Relaxed structures: P-3m1 Ta2C(01-11) on F-43m BeTe(110)

5 cells of Ta2C(01-11) on 4 of BeTe(110), with [5-4-13] along [1-1-1]; the film is strained by +2.9% and +0.5% in the plane and −0.8% along its normal. The learned potential PET-MAD placed the film on the substrate, for up to three pairs of terminations. DFT then relaxed up to 6 Å on each side of the interface, with the rest of the substrate held and the rest of the film rigid, and the same atoms of each slab alone.

The interface (40 Be, 25 C, 50 Ta and 40 Te atoms), relaxed in r2SCAN+rVV10:
155
Lattice="7.983 5.6448 0 -7.983 5.6448 0 0 0 43.2" pbc="T T F"
Te 0.005 1.301 6.822
Te -3.986 6.946 6.822
Te 0.005 6.946 6.822
Te 3.997 6.946 6.822
Be -1.99 2.413 7.463
Be 2.001 2.413 7.463
Be -1.991 8.058 7.463
Be 2.001 8.058 7.463
Be 0.002 0.013 8.903
Be -3.989 5.658 8.903
Be 0.002 5.658 8.903
Be 3.994 5.658 8.903
Te -5.985 4.237 8.986
Te -1.993 4.237 8.986
Te 1.998 4.237 8.986
Te 5.99 4.237 8.986
Te 0.002 1.399 10.95
Be -1.994 2.812 10.977
Be 1.998 2.812 10.977
Te -3.99 7.044 10.95
Te 0.002 7.044 10.95
Te 3.993 7.044 10.95
Be -1.994 8.457 10.977
Be 1.998 8.457 10.977
Be 0 0 12.947
Te -5.987 4.234 12.947
Te -1.996 4.234 12.947
Te 1.996 4.234 12.947
Te 5.987 4.234 12.947
Be -3.992 5.645 12.947
Be 0 5.645 12.947
Be 3.991 5.645 12.947
Te 0 1.411 14.943
Be -1.996 2.822 14.943
Be 1.996 2.822 14.943
Te -3.992 7.056 14.943
Te 0 7.056 14.943
Te 3.991 7.056 14.943
Be -1.996 8.467 14.943
Be 1.996 8.467 14.943
Be 0 0 16.938
Te -5.987 4.234 16.938
Te -1.996 4.234 16.938
Te 1.996 4.234 16.938
Te 5.987 4.234 16.938
Be -3.992 5.645 16.938
Be 0 5.645 16.938
Be 3.991 5.645 16.938
Te 0 1.411 18.934
Be -1.996 2.822 18.934
Be 1.996 2.822 18.934
Te -3.992 7.056 18.934
Te 0 7.056 18.934
Te 3.991 7.056 18.934
Be -1.996 8.467 18.934
Be 1.996 8.467 18.934
Te -6.002 4.258 20.879
Te -1.979 4.286 20.868
Te 2.044 4.254 20.883
Be -4.005 5.62 20.901
Be 0.049 5.621 20.902
Be 4.056 5.656 20.982
Be 7.951 5.655 20.981
Te -1.981 9.824 20.951
Be 2.02 2.753 22.744
Be 2.028 8.403 22.738
Be -1.966 8.234 22.808
Be -1.963 3.012 22.905
Te -4.072 6.942 22.942
Te 0.141 6.945 22.938
Te -0.05 1.502 22.989
Te 4.103 7.151 22.991
Te 2.388 4.04 24.806
Te 1.712 9.677 24.814
Te -1.944 4.553 24.897
Te -1.931 9.508 24.856
Be -0.785 1.14 25.32
Be -4.927 6.152 25.25
Be 1.054 6.158 25.253
Be 4.878 6.794 25.321
Ta -3.541 8.338 26.815
Ta -0.328 8.336 26.816
C -5.104 6.826 26.873
C 1.235 6.824 26.878
C -0.32 1.21 26.997
Ta -1.937 2.707 26.975
Ta 1.215 2.667 26.958
C -1.935 6.91 27.039
C 4.429 6.855 27.002
Ta 2.897 8.315 26.956
Ta -3.455 5.374 27.248
Ta -0.414 5.37 27.248
Ta 6.043 5.352 27.249
Ta -6.715 5.382 27.257
Ta 2.841 5.382 27.26
Ta -0.345 1.398 29.231
Ta 4.459 7.044 29.233
Ta -5.123 7.065 29.16
Ta -1.933 7.099 29.209
Ta 1.254 7.065 29.163
C -6.713 5.531 29.362
C 2.845 5.532 29.363
C 6.049 5.516 29.365
C -3.526 5.554 29.366
C -0.341 5.553 29.366
Ta -5.116 3.998 29.546
Ta -1.933 3.985 29.548
Ta 1.251 3.997 29.547
Ta 4.453 3.989 29.542
Ta -0.337 9.634 29.542
Ta -6.721 5.787 31.506
Ta -3.528 5.787 31.506
Ta -0.335 5.787 31.506
Ta 2.858 5.787 31.506
Ta 6.052 5.787 31.506
C -5.125 4.249 31.695
C -1.932 4.249 31.695
C 1.261 4.249 31.695
C 4.455 4.249 31.695
C -0.335 9.893 31.695
Ta -3.529 2.715 31.887
Ta -0.336 2.715 31.887
Ta 2.858 2.715 31.887
Ta -1.932 8.36 31.887
Ta 1.261 8.36 31.887
Ta -5.125 4.481 33.863
Ta -1.932 4.481 33.863
Ta 1.261 4.481 33.863
Ta 4.455 4.481 33.863
Ta -0.335 10.126 33.863
C -3.527 2.955 34.049
C -0.334 2.955 34.049
C 2.859 2.955 34.049
C -1.931 8.6 34.049
C 1.263 8.6 34.049
Ta -1.929 1.432 34.164
Ta 1.264 1.432 34.164
Ta -3.526 7.077 34.164
Ta -0.333 7.077 34.164
Ta 2.861 7.077 34.164
Ta -3.53 3.067 36.147
Ta -0.336 3.067 36.147
Ta 2.857 3.067 36.147
Ta -1.933 8.712 36.147
Ta 1.26 8.712 36.147
Ta -5.122 5.785 36.404
Ta -1.929 5.785 36.404
Ta 1.264 5.785 36.404
Ta 4.457 5.785 36.404
Ta 7.65 5.785 36.404
C -1.93 1.579 36.452
C 1.263 1.579 36.452
C -3.527 7.223 36.452
C -0.333 7.223 36.452
C 2.86 7.223 36.452

The strained slab of P-3m1 Ta2C(01-11) alone (25 C and 50 Ta atoms), relaxed in r2SCAN+rVV10:
75
Lattice="7.983 5.6448 0 -7.983 5.6448 0 0 0 23.04" pbc="T T F"
C -0.219 1.062 6.72
C -5.008 6.707 6.72
C -1.815 6.707 6.72
C 1.378 6.707 6.72
C 4.571 6.707 6.72
Ta -1.815 2.537 6.794
Ta 1.378 2.537 6.794
Ta -3.412 8.181 6.794
Ta -0.219 8.181 6.794
Ta 2.975 8.181 6.794
Ta -6.605 5.246 7.059
Ta -3.412 5.246 7.059
Ta -0.219 5.246 7.059
Ta 2.975 5.247 7.059
Ta 6.168 5.247 7.059
Ta -0.219 1.28 9.021
Ta -5.008 6.925 9.021
Ta -1.815 6.925 9.021
Ta 1.378 6.925 9.021
Ta 4.571 6.925 9.021
C -6.605 5.393 9.178
C -3.412 5.393 9.178
C -0.219 5.393 9.178
C 2.974 5.393 9.178
C 6.168 5.393 9.178
Ta -5.009 3.853 9.374
Ta -1.816 3.853 9.374
Ta 1.378 3.853 9.374
Ta 4.571 3.853 9.374
Ta -0.219 9.498 9.374
Ta -6.605 5.648 11.33
Ta -3.412 5.648 11.33
Ta -0.219 5.648 11.33
Ta 2.975 5.648 11.33
Ta 6.168 5.648 11.33
C -5.009 4.11 11.519
C -1.816 4.11 11.519
C 1.378 4.11 11.519
C 4.571 4.11 11.519
C -0.219 9.755 11.519
Ta -3.413 2.576 11.711
Ta -0.219 2.576 11.711
Ta 2.974 2.576 11.711
Ta -1.816 8.221 11.711
Ta 1.377 8.221 11.711
Ta -5.009 4.343 13.687
Ta -1.816 4.343 13.687
Ta 1.378 4.343 13.687
Ta 4.571 4.343 13.687
Ta -0.219 9.988 13.687
C -3.411 2.816 13.873
C -0.218 2.816 13.873
C 2.975 2.816 13.873
C -1.814 8.461 13.873
C 1.379 8.461 13.873
Ta -1.813 1.294 13.989
Ta 1.38 1.294 13.989
Ta -3.409 6.938 13.989
Ta -0.216 6.938 13.989
Ta 2.977 6.939 13.989
Ta -3.413 2.928 15.971
Ta -0.22 2.929 15.971
Ta 2.973 2.929 15.971
Ta -1.817 8.573 15.971
Ta 1.377 8.573 15.971
Ta -5.006 5.646 16.229
Ta -1.813 5.646 16.229
Ta 1.38 5.646 16.229
Ta 4.573 5.647 16.229
Ta 7.767 5.646 16.229
C -1.814 1.44 16.276
C 1.38 1.44 16.276
C -3.41 7.085 16.276
C -0.217 7.085 16.276
C 2.976 7.085 16.276
